Relaxed crystal structures

YCrO4 (I41/a), relaxed in r2SCAN:
{"group": "I4_1/a", "origin": 2, "cell": {"a": 5.002, "c": 11.248}, "sites": [["Y", "4b", 0, 0.25, 0.625], ["Cr", "4a", 0, 0.25, 0.125], ["O", "16f", 0.1424, 0.9932, 0.2023]]}

Cr2O3F (Amm2), relaxed in r2SCAN:
{"group": "Amm2", "cell": {"a": 2.945, "b": 6.183, "c": 6.534}, "sites": [["Cr", "2a", 0, 0, 0.99], ["Cr", "2b", 0.5, 0, 0.526], ["F", "2a", 0, 0, 0.3107], ["O", "2a", 0, 0, 0.7029], ["O", "4e", 0.5, 0.3014, 0.5038]]}

Cr2O3F (Pmn21), relaxed in r2SCAN:
{"group": "Pmn2_1", "cell": {"a": 2.948, "b": 8.996, "c": 4.493}, "sites": [["Cr", "2a", 0, 0.8522, 0], ["Cr", "2a", 0, 0.3816, 0.0015], ["F", "2a", 0, 0.0273, 0.2987], ["O", "2a", 0, 0.7201, 0.689], ["O", "2a", 0, 0.5246, 0.3053], ["O", "2a", 0, 0.2285, 0.6968]]}

Cr2O4F (C2/c), relaxed in r2SCAN:
{"group": "C2/c", "cell": {"a": 7.521, "b": 7.403, "c": 7.387, "beta": 119.87}, "sites": [["Cr", "4b", 0, 0.5, 0], ["Cr", "4e", 0, 0.1174, 0.25], ["O", "8f", 0.2047, -0.0122, 0.3462], ["O", "8f", -0.0106, 0.2495, 0.067], ["F", "4e", 0, 0.573, 0.25]]}

YCrO4 (I41/a), relaxed in LAK:
{"group": "I4_1/a", "origin": 2, "cell": {"a": 5.042, "c": 11.363}, "sites": [["Y", "4b", 0, 0.25, 0.625], ["Cr", "4a", 0, 0.25, 0.125], ["O", "16f", 0.1418, 0.9933, 0.2018]]}

Cr2O4F (P4/n), relaxed in r2SCAN:
{"group": "P4/n", "origin": 2, "cell": {"a": 6.439, "c": 3.914}, "sites": [["Cr", "2c", 0.25, 0.25, 0.2653], ["Cr", "2b", 0.25, 0.75, 0.5], ["F", "2c", 0.25, 0.25, 0.7644], ["O", "8g", 0.3009, 0.5451, 0.264]]}

Y2Cr3O12 (C222), relaxed in r2SCAN:
{"group": "C222", "cell": {"a": 7.054, "b": 12.359, "c": 6.457}, "sites": [["Y", "4k", 0.25, 0.25, 0.333], ["Cr", "4k", 0.25, 0.25, 0.8465], ["Cr", "2c", 0.5, 0, 0.5], ["O", "8l", 0.3604, 0.0789, 0.3657], ["O", "8l", 0.0707, 0.2219, 0.6856], ["O", "8l", 0.2097, 0.3484, 1.0025]]}
